Relaxed point defects in Zn3TeSe2 (Cc)

Each is one defect in a periodic cell, named by the atoms that it adds and removes. Nearby atoms may have rearranged, and its site needn't be the most stable one. Unless it was free, the lattice is the bulk crystal's, which may come from another functional.

One interstitial Fe atom (FeSe16Te8Zn24, charge +2, atomic moments summing to 3.7 μB), loosely relaxed in r2SCAN+rVV10:
49
Lattice="-5.899 6.1391 6.684 -5.899 -6.1391 6.684 8.2769 6.1391 6.679" pbc="T T T"
Zn -1.293 -0.985 3.392
Zn -1.011 2.989 3.352
Se -2.277 1.066 4.212
Se 1.275 3.138 4.227
Zn -2.147 -2.835 6.632
Zn -2.297 0.861 6.631
Zn -5.825 3.119 6.609
Zn 1.346 3.183 6.683
Zn -5.772 -1.13 6.802
Zn -2.107 4.988 6.761
Zn 4.66 4.978 6.753
Te 0.116 1.054 7.548
Se 7.124 5.181 7.541
Se -3.461 -1.035 7.582
Se -3.382 3.002 7.573
Se 3.625 2.979 7.577
Se 0.147 5.125 7.571
Fe -4.718 4.948 8.279
Zn -3.51 -1.01 10.045
Zn 3.671 2.978 10.034
Zn 0.02 5.136 10.024
Zn 0.146 9.085 10.04
Zn -3.323 2.896 10.113
Zn -6.922 1.151 10.165
Zn 0.16 1.154 10.159
Zn -3.369 7.345 10.204
Zn 3.668 7.279 10.161
Te -8.163 -1.03 10.881
Te -1.044 -1.039 10.879
Se -4.609 1.008 10.902
Se 2.478 1.023 10.886
Se -8.186 3.106 10.896
Se -1.05 3.128 10.908
Te -4.636 5.098 10.945
Te 2.472 5.102 10.902
Se -1.067 7.15 10.901
Se 2.458 9.268 10.87
Zn 2.329 1.107 13.307
Zn -4.686 0.998 13.356
Zn -1.008 3.181 13.366
Zn -1.165 7.145 13.355
Zn -4.577 4.969 13.687
Te -9.313 1.069 14.235
Se -5.818 2.979 14.249
Se -2.238 5.118 14.232
Te -2.239 1.072 14.251
Se 1.281 3.055 14.262
Te 1.292 7.185 14.254
Zn -2.349 5.137 16.696

One interstitial Fe atom (FeSe16Te8Zn24, charge +4, atomic moments summing to 3.7 μB), loosely relaxed in r2SCAN+rVV10:
49
Lattice="-5.899 6.1391 6.684 -5.899 -6.1391 6.684 8.2769 6.1391 6.679" pbc="T T T"
Zn -1.005 2.967 3.341
Zn -1.293 -1.025 3.409
Se -2.262 1.043 4.2
Se 1.282 3.12 4.21
Zn -2.105 -2.781 6.622
Zn -2.293 0.859 6.628
Zn 1.376 3.173 6.672
Zn -2.086 4.966 6.741
Zn 4.687 4.967 6.745
Zn -5.768 -1.17 6.802
Te 0.116 1.067 7.548
Se 7.244 5.114 7.544
Se -3.453 -1.028 7.577
Se 3.655 2.976 7.565
Se -3.462 3.06 7.578
Se 0.163 5.104 7.557
Fe -4.64 5.059 8.379
Zn -3.5 -1.026 10.049
Zn 3.689 2.964 10.022
Zn 0.009 5.108 10.014
Zn 0.148 9.061 10.021
Zn -3.32 2.87 10.134
Zn -6.915 1.118 10.17
Zn 0.149 1.143 10.173
Zn -3.344 7.345 10.236
Zn 3.676 7.252 10.171
Se 2.486 1.002 10.841
Se 2.46 9.235 10.835
Te -8.151 -1.056 10.86
Te -1.022 -1.061 10.863
Se -4.601 0.983 10.892
Se -8.171 3.066 10.899
Se -1.053 3.111 10.908
Te 2.477 5.081 10.879
Se -1.047 7.124 10.89
Te -4.62 5.09 10.975
Zn 2.327 1.093 13.245
Zn 2.445 9.181 13.234
Zn -1.169 7.131 13.35
Zn -4.679 0.977 13.35
Zn -0.999 3.16 13.37
Zn -4.569 4.977 13.786
Te -9.296 1.047 14.214
Te -2.216 1.039 14.241
Se -5.801 2.963 14.231
Se 1.298 3.015 14.246
Se -2.216 5.104 14.226
Te 1.3 7.131 14.238
Zn -2.349 5.109 16.69

One interstitial Fe atom (FeSe16Te8Zn24, atomic moments summing to 2.1 μB), loosely relaxed in r2SCAN+rVV10:
49
Lattice="-5.899 6.1391 6.684 -5.899 -6.1391 6.684 8.2769 6.1391 6.679" pbc="T T T"
Zn -1.027 2.983 3.331
Zn -1.268 -0.977 3.405
Se -2.293 1.072 4.237
Se 1.245 3.153 4.278
Zn -5.736 3.23 6.535
Zn -2.167 -2.879 6.637
Zn -5.827 -5.217 6.668
Zn -2.312 0.947 6.665
Zn 1.299 3.21 6.737
Zn -5.79 -1.136 6.839
Zn -2.276 5 6.771
Zn 4.789 4.971 6.776
Se -3.452 -1.019 7.567
Te 0.132 1.04 7.579
Se 3.616 3.003 7.575
Se 0.044 5.134 7.582
Se 7.085 5.164 7.646
Se -3.352 2.902 7.719
Fe -4.576 4.95 7.796
Zn -3.546 -1.01 10.033
Zn 3.666 2.968 10.04
Zn -0.028 5.129 10.036
Zn 0.122 9.073 9.987
Zn -6.921 1.168 10.139
Zn 3.67 7.258 10.128
Zn 0.146 1.147 10.18
Zn -3.359 2.918 10.156
Zn -3.394 7.344 10.258
Se 2.428 9.241 10.793
Te -1.072 -1.061 10.878
Te -8.159 -1.021 10.864
Se 2.472 1.007 10.894
Se -8.196 3.111 10.9
Te -4.638 5.104 10.901
Te 2.448 5.096 10.91
Se -1.071 7.161 10.937
Se -4.63 0.997 10.951
Se -1.059 3.114 10.966
Zn -4.739 0.993 13.405
Zn -0.967 3.165 13.424
Zn -1.125 7.156 13.398
Zn -4.541 5.01 13.521
Te -2.255 1.038 14.225
Se -5.8 3.039 14.22
Se 1.337 2.976 14.242
Se -2.216 5.121 14.23
Te 1.347 7.249 14.222
Te -9.276 1.178 14.342
Zn -2.354 5.127 16.69

One interstitial Fe atom (FeSe16Te8Zn24, charge -2), loosely relaxed in r2SCAN+rVV10:
49
Lattice="-5.899 6.1391 6.684 -5.899 -6.1391 6.684 8.2769 6.1391 6.679" pbc="T T T"
Zn -1.046 -0.965 3.417
Zn -1.032 3.008 3.401
Se -2.196 1.049 4.236
Se 1.257 3.172 4.255
Zn -2.209 -2.928 6.626
Zn -5.788 3.288 6.649
Zn -2.309 1.166 6.721
Zn 1.312 3.26 6.719
Zn -2.266 5.095 6.821
Zn -5.822 -1.088 6.886
Zn 4.839 5.107 6.92
Se -3.44 -0.964 7.292
Te 0.247 1.006 7.452
Se -3.52 3.15 7.479
Se 3.621 3.096 7.606
Se 0.049 5.152 7.631
Se 7.179 5.198 7.6
Fe -1.796 -0.192 8.788
Zn -2.804 1.776 9.577
Zn -3.607 -0.92 10.088
Zn -0.047 1.183 10.071
Zn 3.627 3.002 10.073
Zn -0.045 5.157 10.105
Zn 0.169 9.089 10.075
Zn -7.012 1.209 10.184
Zn -3.527 7.246 10.228
Zn 3.762 7.289 10.205
Te -4.479 4.908 10.762
Te -8.211 -0.992 10.894
Se 2.365 1.065 10.868
Se -8.219 3.188 10.858
Te 2.434 5.16 10.93
Se -1.14 7.197 10.918
Se 2.484 9.261 10.876
Te -0.983 -1.104 11.025
Se -1.079 3.188 11.008
Se -4.786 1.089 11.057
Zn 2.365 1.047 13.324
Zn -4.489 4.973 13.316
Zn -0.983 3.236 13.425
Zn -1.19 7.226 13.382
Zn -4.831 1.074 13.466
Te -9.356 1.14 14.265
Te -2.307 1.133 14.283
Se 1.293 3.041 14.296
Se -5.839 3.131 14.297
Se -2.226 5.175 14.266
Te 1.284 7.277 14.25
Zn -2.41 5.199 16.723

One interstitial Fe atom (FeSe16Te8Zn24, charge -4), loosely relaxed in r2SCAN+rVV10:
49
Lattice="-5.899 6.1391 6.684 -5.899 -6.1391 6.684 8.2769 6.1391 6.679" pbc="T T T"
Zn -1.392 -0.982 3.391
Zn -0.942 2.938 3.431
Se 1.418 2.951 4.113
Se -2.376 1.091 4.227
Zn 1.472 3.135 6.542
Zn -5.682 -1.139 6.749
Zn -2.497 1.166 6.713
Zn 4.804 5.011 6.813
Zn -1.825 4.971 7.065
Se -3.726 3.096 7.402
Se -3.394 -1.001 7.547
Te 0.043 1.113 7.516
Se 0.575 5.146 7.452
Se 3.679 2.989 7.608
Se 7.098 5.136 7.556
Fe -3.299 5.014 8.852
Zn -1.163 5.046 9.655
Zn -3.618 -1.024 10.016
Zn 0.135 9.151 9.976
Zn 0.145 1.091 10.122
Zn 3.612 3.003 10.095
Zn -3.038 3.076 10.086
Zn -3.062 7.051 10.059
Zn -6.891 1.175 10.221
Zn 3.566 7.236 10.233
Se 2.456 0.961 10.832
Se -4.514 1.132 10.808
Te -4.868 5.12 10.82
Se 2.418 9.323 10.807
Te -1.135 -1.042 10.884
Se -8.262 3.081 10.913
Te 2.323 5.087 10.886
Te -8.024 -1.055 11.041
Se -0.826 7.245 11.07
Se -0.775 3.019 11.184
Zn -4.582 1.09 13.235
Zn 2.203 1.058 13.298
Zn 2.345 9.304 13.258
Zn -8.218 3.056 13.415
Zn -4.661 5.002 13.385
Zn -1.114 7.14 13.465
Zn -0.938 3.243 13.565
Te -9.561 0.967 14.069
Se -5.857 2.988 14.197
Te -2.199 1.11 14.299
Se -2.328 5.15 14.262
Te 1.321 7.143 14.314
Se 1.34 3.086 14.353
Zn -2.196 5.132 16.748

One interstitial Fe atom (FeSe16Te8Zn24, charge -3, atomic moments summing to 1.1 μB), loosely relaxed in r2SCAN+rVV10:
49
Lattice="-5.899 6.1391 6.684 -5.899 -6.1391 6.684 8.2769 6.1391 6.679" pbc="T T T"
Zn -1.317 -0.988 3.353
Zn -0.96 2.963 3.426
Se 1.399 2.98 4.113
Se -2.326 1.064 4.213
Zn 1.471 3.137 6.55
Zn -5.684 -1.141 6.733
Zn -2.429 1.09 6.694
Zn 4.831 5.019 6.818
Zn -1.892 4.995 7.052
Se -3.654 3.059 7.339
Se 0.497 5.116 7.476
Se 7.147 5.141 7.54
Se -3.398 -1.004 7.562
Te 0.072 1.119 7.555
Se 3.692 3.004 7.604
Fe -3.47 4.978 8.839
Zn -1.265 5.035 9.623
Zn -3.58 -1.023 10.037
Zn -3.164 7.093 10.012
Zn 0.144 9.096 10.001
Zn -3.145 3.042 10.101
Zn 3.639 3.04 10.093
Zn 0.147 1.124 10.153
Zn -6.898 1.166 10.187
Zn 3.608 7.203 10.228
Se 2.47 0.992 10.831
Se -4.539 1.097 10.83
Se 2.438 9.29 10.797
Te -1.092 -1.054 10.889
Se -8.216 3.102 10.906
Te 2.306 5.089 10.873
Te -8.043 -1.037 11.024
Te -4.839 5.173 10.985
Se -0.913 7.198 11.024
Se -0.857 3.043 11.158
Zn 2.388 9.31 13.234
Zn -4.594 1.04 13.261
Zn 2.22 1.083 13.28
Zn -8.151 3.132 13.397
Zn -1.115 7.158 13.43
Zn -0.944 3.226 13.548
Zn -4.625 5.001 13.551
Te -9.518 1.032 14.027
Se -5.825 2.968 14.226
Te -2.2 1.096 14.297
Se 1.339 3.087 14.342
Se -2.28 5.157 14.289
Te 1.336 7.16 14.278
Zn -2.217 5.133 16.769

One interstitial Fe atom (FeSe16Te8Zn24, charge -1, atomic moments summing to 1.2 μB), loosely relaxed in r2SCAN+rVV10:
49
Lattice="-5.899 6.1391 6.684 -5.899 -6.1391 6.684 8.2769 6.1391 6.679" pbc="T T T"
Zn -1.038 -0.973 3.4
Zn -1.027 3.024 3.385
Se -2.205 1.05 4.188
Se 1.265 3.152 4.26
Zn -2.222 -2.937 6.634
Zn -2.408 1.163 6.632
Zn 1.271 3.25 6.721
Zn -5.81 3.278 6.667
Zn -5.851 -1.074 6.843
Zn -2.273 5.088 6.825
Zn 4.807 5.073 6.975
Se -3.462 -0.97 7.35
Te 0.173 0.985 7.485
Se -3.526 3.132 7.493
Se 3.578 3.061 7.596
Se 0.044 5.163 7.609
Se 7.162 5.197 7.591
Fe -1.762 -0.166 8.832
Zn -2.784 1.872 9.601
Zn -3.598 -0.931 10.137
Zn 3.663 3.007 10.061
Zn -0.025 5.174 10.073
Zn 0.17 9.084 10.057
Zn -6.997 1.205 10.17
Zn 0.064 1.22 10.178
Zn -3.512 7.229 10.23
Zn 3.743 7.312 10.187
Te -4.48 4.902 10.765
Te -8.195 -0.991 10.901
Se 2.434 1.064 10.883
Se -8.199 3.189 10.869
Te 2.453 5.158 10.91
Se -1.13 7.198 10.908
Se 2.476 9.27 10.892
Se -4.747 1.087 11.009
Se -1.066 3.203 10.998
Te -0.93 -1.082 11.065
Zn 2.362 1.049 13.343
Zn -4.515 4.969 13.316
Zn -4.802 1.066 13.427
Zn -1.002 3.248 13.43
Zn -1.201 7.208 13.366
Te 1.265 7.271 14.245
Te -9.365 1.131 14.275
Te -2.304 1.133 14.272
Se -5.842 3.105 14.28
Se 1.289 3.055 14.283
Se -2.256 5.178 14.262
Zn -2.388 5.174 16.715

One interstitial Fe atom (FeSe16Te8Zn24, charge +1, atomic moments summing to 2.9 μB), loosely relaxed in r2SCAN+rVV10:
49
Lattice="-5.899 6.1391 6.684 -5.899 -6.1391 6.684 8.2769 6.1391 6.679" pbc="T T T"
Zn -1.22 -0.993 3.353
Zn -1.028 2.998 3.376
Se -2.26 1.045 4.207
Se 1.265 3.169 4.254
Zn -2.313 0.87 6.626
Zn 1.312 3.199 6.715
Zn 4.699 4.948 6.741
Zn -5.77 -1.133 6.808
Zn -2.173 5.006 6.818
Se 7.066 5.218 7.544
Se -3.456 -1.047 7.572
Te 0.116 1.044 7.553
Se -3.293 2.946 7.63
Se 3.607 2.981 7.584
Se 0.122 5.153 7.58
Fe -4.787 4.756 8.096
Zn -3.534 -0.981 10.033
Zn 3.699 2.969 10.047
Zn 0.018 5.142 10.03
Zn 0.158 9.097 10.016
Zn -3.323 2.948 10.117
Zn 3.695 7.268 10.141
Zn -6.924 1.153 10.171
Zn 0.165 1.16 10.157
Zn -3.365 7.378 10.223
Te -8.173 -1.021 10.919
Te -1.06 -1.039 10.861
Se -4.608 1.041 10.911
Se 2.482 1.025 10.902
Se -8.164 3.121 10.902
Se -1.035 3.132 10.934
Te -4.605 5.137 10.912
Te 2.478 5.098 10.9
Se -1.051 7.171 10.912
Se 2.468 9.256 10.85
Zn 2.344 1.082 13.339
Zn -8.081 3.221 13.345
Zn 2.443 9.253 13.264
Zn -4.697 1.018 13.367
Zn -1.002 3.181 13.387
Zn -1.168 7.146 13.369
Zn -4.566 4.986 13.57
Te -2.239 1.051 14.233
Se -5.809 3.011 14.237
Se -2.239 5.119 14.238
Te -9.337 1.073 14.278
Se 1.286 3.057 14.278
Te 1.291 7.184 14.256
Zn -2.347 5.145 16.698

One interstitial Fe atom (FeSe16Te8Zn24, charge +3, atomic moments summing to 4.4 μB), relaxed in r2SCAN+rVV10:
49
Lattice="-5.899 6.1391 6.684 -5.899 -6.1391 6.684 8.2769 6.1391 6.679" pbc="T T T"
Zn -1.02 2.971 3.339
Zn -1.302 -1 3.425
Se -2.287 1.06 4.215
Se 1.264 3.141 4.217
Zn -2.118 -2.76 6.626
Zn -2.299 0.872 6.635
Zn 1.359 3.194 6.675
Zn -2.102 4.986 6.729
Zn -5.772 -1.156 6.788
Zn 4.668 4.983 6.752
Se -3.467 -1.012 7.59
Te 0.103 1.086 7.56
Se 3.637 2.986 7.574
Se -3.482 3.074 7.581
Se 0.14 5.124 7.56
Se 7.228 5.13 7.558
Fe -4.653 5.071 8.38
Zn 3.667 2.985 10.029
Zn 0.019 5.122 10.011
Zn 0.14 9.071 10.032
Zn -3.497 -1.012 10.052
Zn -3.328 2.876 10.137
Zn -6.922 1.14 10.162
Zn 0.144 1.152 10.176
Zn 3.658 7.263 10.151
Zn -3.354 7.373 10.231
Se 2.452 9.254 10.843
Te -1.026 -1.052 10.881
Te -8.165 -1.043 10.862
Se -4.614 0.995 10.899
Se 2.476 1.016 10.856
Se -8.189 3.087 10.907
Se -1.061 3.129 10.907
Te 2.465 5.096 10.895
Se -1.064 7.134 10.889
Te -4.628 5.107 10.977
Zn 2.418 9.193 13.239
Zn -4.683 0.992 13.349
Zn 2.318 1.11 13.257
Zn -1.173 7.148 13.344
Zn -1.011 3.181 13.365
Zn -4.58 4.998 13.782
Te -9.314 1.066 14.221
Te -2.227 1.064 14.243
Se -5.813 2.981 14.24
Se -2.232 5.124 14.229
Se 1.282 3.032 14.253
Te 1.28 7.147 14.252
Zn -2.352 5.126 16.693
